Relaxed surfaces of CaPtSi (P213)

Miller indices refer to the conventional cell with roughly a = 6.3 Å. A slab's termination, or an adsorbate's site, needn't be the most stable one. Unless it was free, the lattice is the bulk crystal's, which may come from another functional.

A (210) slab (12 Ca, 12 Pt and 12 Si atoms), relaxed in RPBE with the first 12 atoms held:
36
Lattice="6.4327 0 0 0 14.384 0 0 0 23.1873" pbc="T T F"
Pt 5.915 7.887 10.387
Pt 3.734 4.547 10.899
Si 5.349 2.862 11.109
Ca 4.01 10.442 11.239
Ca 5.639 14.029 11.22
Si 4.3 6.707 11.609
Si 1.083 9.115 11.578
Ca 0.794 5.38 11.949
Ca 2.422 1.793 11.967
Si 2.133 12.961 12.078
Pt 0.518 11.276 12.288
Pt 2.699 7.936 12.801
Si 5.464 8.431 8.145
Pt 5.904 13.519 8.146
Pt 3.907 10.172 8.309
Ca 4.098 1.612 8.535
Ca 5.519 5.362 8.617
Si 3.907 12.456 8.595
Si 1.019 0.771 8.687
Si 2.252 4.502 9.046
Ca 0.855 11.054 8.991
Ca 2.45 7.622 9.156
Pt 0.583 2.89 9.445
Pt 2.49 13.756 9.895
Pt 5.706 2.066 13.293
Pt 3.8 12.932 13.743
Ca 5.666 8.201 14.031
Si 5.468 11.32 14.141
Ca 4.072 4.768 14.196
Si 4.235 0.668 14.501
Si 0.691 3.367 14.592
Ca 2.303 10.461 14.571
Ca 0.882 14.21 14.653
Pt 0.691 5.651 14.879
Pt 2.688 2.303 15.041
Si 2.248 7.391 15.042

A (210) slab with H added as an adsorbate (12 Ca, 1 H, 12 Pt and 12 Si atoms), relaxed in RPBE with the first 19 atoms held:
37
Lattice="6.4327 0 0 0 14.384 0 0 0 23.1873" pbc="T T F"
Si 5.464 8.431 6.895
Pt 5.904 13.519 6.896
Pt 3.907 10.172 7.059
Ca 4.098 1.612 7.285
Si 3.907 12.456 7.345
Si 1.019 0.771 7.437
Ca 5.519 5.362 7.367
Ca 0.855 11.054 7.741
Si 2.252 4.502 7.796
Ca 2.45 7.622 7.906
Pt 0.583 2.89 8.195
Pt 2.49 13.756 8.645
Pt 5.915 7.887 9.137
Pt 3.734 4.547 9.649
Si 5.349 2.862 9.859
Ca 4.01 10.442 9.989
Ca 5.639 14.029 9.97
Si 1.083 9.115 10.328
Si 4.3 6.707 10.359
Ca 2.374 1.834 10.703
Ca 0.797 5.397 10.719
Si 2.167 12.951 10.818
Pt 0.51 11.279 11.106
Pt 2.711 7.96 11.571
Pt 5.82 2.117 12.036
Pt 3.812 13.019 12.499
Ca 5.649 8.213 12.776
Si 5.426 11.35 12.924
Ca 4.005 4.642 12.987
Si 4.247 0.797 13.18
Ca 2.34 10.464 13.298
Si 0.86 3.352 13.359
Ca 0.88 14.2 13.419
Si 2.221 7.26 13.727
Pt 0.571 5.63 13.756
Pt 2.687 2.185 14.157
H 5.503 6.127 14.284

A (210) slab with H added as an adsorbate (12 Ca, 1 H, 12 Pt and 12 Si atoms), relaxed in RPBE with the first 19 atoms held:
37
Lattice="6.4327 0 0 0 14.384 0 0 0 23.1873" pbc="T T F"
Si 5.464 8.431 6.895
Pt 5.904 13.519 6.896
Pt 3.907 10.172 7.059
Ca 4.098 1.612 7.285
Si 3.907 12.456 7.345
Si 1.019 0.771 7.437
Ca 5.519 5.362 7.367
Ca 0.855 11.054 7.741
Si 2.252 4.502 7.796
Ca 2.45 7.622 7.906
Pt 0.583 2.89 8.195
Pt 2.49 13.756 8.645
Pt 5.915 7.887 9.137
Pt 3.734 4.547 9.649
Si 5.349 2.862 9.859
Ca 4.01 10.442 9.989
Ca 5.639 14.029 9.97
Si 1.083 9.115 10.328
Si 4.3 6.707 10.359
Ca 0.794 5.425 10.672
Ca 2.345 1.872 10.761
Si 2.147 12.957 10.82
Pt 0.501 11.271 11.099
Pt 2.745 7.963 11.567
Pt 5.664 2.083 12.048
Pt 3.796 12.988 12.499
Ca 5.692 8.256 12.783
Si 5.441 11.359 12.93
Ca 3.993 4.861 12.995
Si 4.173 0.727 13.282
Si 0.613 3.433 13.331
Ca 2.313 10.532 13.34
Ca 0.831 14.234 13.394
Pt 0.674 5.71 13.59
Pt 2.612 2.365 13.794
Si 2.219 7.495 13.85
H 3.45 6.893 14.608

A (210) slab with H added as an adsorbate (12 Ca, 1 H, 12 Pt and 12 Si atoms), relaxed in RPBE with the first 19 atoms held:
37
Lattice="6.4327 0 0 0 14.384 0 0 0 23.1873" pbc="T T F"
Si 5.464 8.431 6.895
Pt 5.904 13.519 6.896
Pt 3.907 10.172 7.059
Ca 4.098 1.612 7.285
Si 3.907 12.456 7.345
Si 1.019 0.771 7.437
Ca 5.519 5.362 7.367
Ca 0.855 11.054 7.741
Si 2.252 4.502 7.796
Ca 2.45 7.622 7.906
Pt 0.583 2.89 8.195
Pt 2.49 13.756 8.645
Pt 5.915 7.887 9.137
Pt 3.734 4.547 9.649
Si 5.349 2.862 9.859
Ca 4.01 10.442 9.989
Ca 5.639 14.029 9.97
Si 1.083 9.115 10.328
Si 4.3 6.707 10.359
Ca 0.792 5.431 10.689
Ca 2.348 1.875 10.754
Si 2.163 12.946 10.816
Pt 0.506 11.273 11.09
Pt 2.724 7.994 11.581
Pt 5.684 2.073 12.053
Pt 3.8 12.937 12.505
Ca 5.691 8.203 12.764
Si 5.467 11.327 12.935
Ca 4.111 4.828 12.994
Si 4.205 0.679 13.252
Si 0.667 3.404 13.319
Ca 2.321 10.457 13.35
Ca 0.872 14.209 13.391
Pt 0.742 5.694 13.615
Pt 2.675 2.348 13.756
Si 2.408 7.367 13.859
H 2.187 8.574 14.853

A (210) slab with CO added as an adsorbate (1 C, 12 Ca, 1 O, 12 Pt and 12 Si atoms), relaxed in RPBE with the first 19 atoms held:
38
Lattice="6.4327 0 0 0 14.384 0 0 0 23.1873" pbc="T T F"
Si 5.464 8.431 6.895
Pt 5.904 13.519 6.896
Pt 3.907 10.172 7.059
Ca 4.098 1.612 7.285
Si 3.907 12.456 7.345
Si 1.019 0.771 7.437
Ca 5.519 5.362 7.367
Ca 0.855 11.054 7.741
Si 2.252 4.502 7.796
Ca 2.45 7.622 7.906
Pt 0.583 2.89 8.195
Pt 2.49 13.756 8.645
Pt 5.915 7.887 9.137
Pt 3.734 4.547 9.649
Si 5.349 2.862 9.859
Ca 4.01 10.442 9.989
Ca 5.639 14.029 9.97
Si 1.083 9.115 10.328
Si 4.3 6.707 10.359
Ca 2.351 1.829 10.553
Ca 0.83 5.465 10.603
Si 2.128 12.924 10.807
Pt 0.476 11.267 11.127
Pt 2.708 7.898 11.58
Pt 5.949 2.263 12.096
Pt 3.629 13.304 12.571
Ca 5.701 8.398 12.743
Si 5.168 11.535 12.706
Ca 3.996 4.597 12.888
Si 4.28 1.076 13.231
Si 0.823 3.851 13.278
Pt 2.154 1.942 13.398
Ca 2.308 10.414 13.399
Ca 0.54 13.941 13.387
Pt 1.194 6.083 13.516
Si 3.177 7.423 14.024
C 1.459 8.027 14.3
O 0.7 9.035 14.549

A (210) slab with CO added as an adsorbate (1 C, 12 Ca, 1 O, 12 Pt and 12 Si atoms), relaxed in RPBE with the first 19 atoms held:
38
Lattice="6.4327 0 0 0 14.384 0 0 0 23.1873" pbc="T T F"
Si 5.464 8.431 6.895
Pt 5.904 13.519 6.896
Pt 3.907 10.172 7.059
Ca 4.098 1.612 7.285
Si 3.907 12.456 7.345
Si 1.019 0.771 7.437
Ca 5.519 5.362 7.367
Ca 0.855 11.054 7.741
Si 2.252 4.502 7.796
Ca 2.45 7.622 7.906
Pt 0.583 2.89 8.195
Pt 2.49 13.756 8.645
Pt 5.915 7.887 9.137
Pt 3.734 4.547 9.649
Si 5.349 2.862 9.859
Ca 4.01 10.442 9.989
Ca 5.639 14.029 9.97
Si 1.083 9.115 10.328
Si 4.3 6.707 10.359
Ca 2.346 1.846 10.733
Ca 0.802 5.413 10.673
Si 2.173 12.968 10.827
Pt 0.53 11.284 11.103
Pt 2.723 7.975 11.578
Pt 5.768 2.087 12.041
Pt 3.808 13.086 12.511
Ca 5.686 8.238 12.794
Si 5.429 11.418 12.901
Ca 4.074 4.686 12.994
Si 4.094 0.893 13.228
Si 0.811 3.36 13.308
Ca 2.374 10.52 13.326
Ca 0.787 14.18 13.42
Pt 0.774 5.656 13.555
Si 2.282 7.433 13.821
Pt 2.567 2.221 14.385
C 2.451 2.468 16.278
O 2.412 2.579 17.435
